Relaxed surfaces of AlZnSbTe (R3m)

Miller indices refer to the conventional cell with roughly a = 4.3 Å, c = 21.0 Å. A slab's termination, or an adsorbate's site, needn't be the most stable one. Unless it was free, the lattice is the bulk crystal's, which may come from another functional.

A (11-20) slab (7 Al, 7 Sb, 7 Te and 7 Zn atoms), relaxed in r2SCAN+rVV10:
28
Lattice="7.4976 0 0 -2.4997 7.0695 0 0 0 27.2676" pbc="T T F"
Sb 5.149 4.324 6.815
Te 2.49 0.87 7.017
Zn 2.899 3.395 7.681
Al -2.245 6.779 7.682
Zn 3.694 0.064 9.248
Al 6.158 3.627 9.177
Sb 6.148 0.963 9.322
Te 1.19 4.473 9.345
Sb 4.974 4.46 11.432
Al 7.408 0.042 11.484
Te 2.427 0.931 11.461
Zn 2.508 3.604 11.496
Zn 3.715 0.072 13.634
Sb 6.171 0.944 13.634
Al 6.184 3.592 13.634
Te 1.2 4.475 13.634
Al 7.408 0.042 15.784
Te 2.427 0.931 15.807
Zn 2.508 3.604 15.772
Sb 4.974 4.46 15.836
Sb 6.148 0.963 17.946
Te 1.19 4.473 17.922
Zn 3.694 0.064 18.02
Al 6.158 3.627 18.091
Zn 2.899 3.395 19.587
Al -2.245 6.779 19.585
Te 2.49 0.87 20.251
Sb 5.149 4.324 20.453

A (01-18) slab (7 Al, 7 Sb, 7 Te and 7 Zn atoms), relaxed in r2SCAN+rVV10 with the first 12 atoms held:
28
Lattice="4.3292 0 0 0 12.2444 0 0 0 27.32" pbc="T T F"
Zn 0 0.033 11.522
Sb 2.165 4.597 11.484
Al 0 6.117 11.469
Te 2.165 10.715 11.479
Sb 0 1.536 13.649
Al 2.165 3.056 13.633
Te 0 7.654 13.643
Zn 2.165 9.216 13.687
Te 2.165 4.593 15.807
Sb 2.165 10.719 15.813
Al 0 12.239 15.798
Zn 0 6.154 15.851
Te 2.165 4.418 6.941
Sb 2.165 10.582 6.943
Zn 0 5.677 7.662
Al 0 11.814 7.747
Al 2.165 9.194 9.243
Zn 2.165 3.212 9.258
Sb 0 7.666 9.32
Te 0 1.6 9.363
Te 0 1.609 17.921
Sb 0 7.654 17.991
Al 2.165 9.175 17.99
Zn 2.165 3.221 18.138
Zn 0 11.845 19.527
Al 0 5.638 19.69
Te 2.165 10.609 20.253
Sb 2.165 4.378 20.476

A (01-15) slab (6 Al, 6 Sb, 6 Te and 6 Zn atoms), relaxed in r2SCAN+rVV10 with the first 12 atoms held:
24
Lattice="4.3292 0 0 2.1646 9.4347 0 0 0 30.0886" pbc="T T F"
Zn 4.329 1.036 11.397
Te 4.329 8.94 11.713
Al 2.165 4.462 12.758
Sb 4.329 2.987 13.122
Zn 4.329 7.987 14.206
Te 2.165 6.457 14.522
Al 4.329 1.979 15.567
Sb 2.165 0.504 15.931
Zn 2.165 5.504 17.015
Te 4.329 3.974 17.331
Al 4.329 8.931 18.376
Sb 2.165 7.455 18.74
Sb 4.329 7.669 7.201
Al 2.165 8.892 7.956
Te 4.329 1.961 8.792
Zn 2.165 3.35 9.185
Al 4.329 7.036 9.813
Sb 2.165 5.582 10.355
Te 2.165 1.563 20.038
Zn 4.329 3.198 19.952
Al 2.165 6.368 21.206
Sb 4.329 4.857 21.898
Zn 4.329 9.375 22.053
Te 2.165 8.357 23.026

A (01-15) slab (6 Al, 6 Sb, 6 Te and 6 Zn atoms), relaxed in r2SCAN+rVV10 with the first 12 atoms held:
24
Lattice="4.3292 0 0 2.1646 9.4347 0 0 0 30.0886" pbc="T T F"
Zn 4.329 1.036 11.397
Te 4.329 8.94 11.713
Al 2.165 4.462 12.758
Sb 4.329 2.987 13.122
Zn 4.329 7.987 14.206
Te 2.165 6.457 14.522
Al 4.329 1.979 15.567
Sb 2.165 0.504 15.931
Zn 2.165 5.504 17.015
Te 4.329 3.974 17.331
Al 4.329 8.931 18.376
Sb 2.165 7.455 18.74
Sb 4.329 7.664 7.194
Al 2.165 8.901 7.928
Te 4.329 1.961 8.788
Zn 2.165 3.355 9.169
Al 4.329 7.038 9.811
Sb 2.165 5.582 10.352
Te 2.165 1.563 20.039
Zn 4.329 3.176 19.95
Al 2.165 6.374 21.229
Sb 4.329 4.925 21.811
Zn 4.329 9.373 22.058
Te 2.165 8.381 23.041

A (10-11) slab (4 Al, 4 Sb, 4 Te and 4 Zn atoms), relaxed in r2SCAN+rVV10 with the first 6 atoms held:
16
Lattice="4.3292 0 0 -2.1646 7.1783 0 0 0 27.654" pbc="T T F"
Al 2.165 0.645 11.296
Sb 0 0.011 12.677
Zn 2.165 4.625 13.13
Te 0 3.919 14.524
Al 0 1.297 14.987
Sb 2.165 0.664 16.369
Te 0 2.761 6.985
Al 0 0.563 8.124
Sb 0 6.483 8.977
Zn 0 3.833 9.321
Te 2.165 3.273 10.852
Zn 0 5.281 16.733
Te 2.165 4.424 18.074
Al 2.165 1.787 18.819
Zn 2.165 6.441 19.572
Sb 0 1.581 20.422
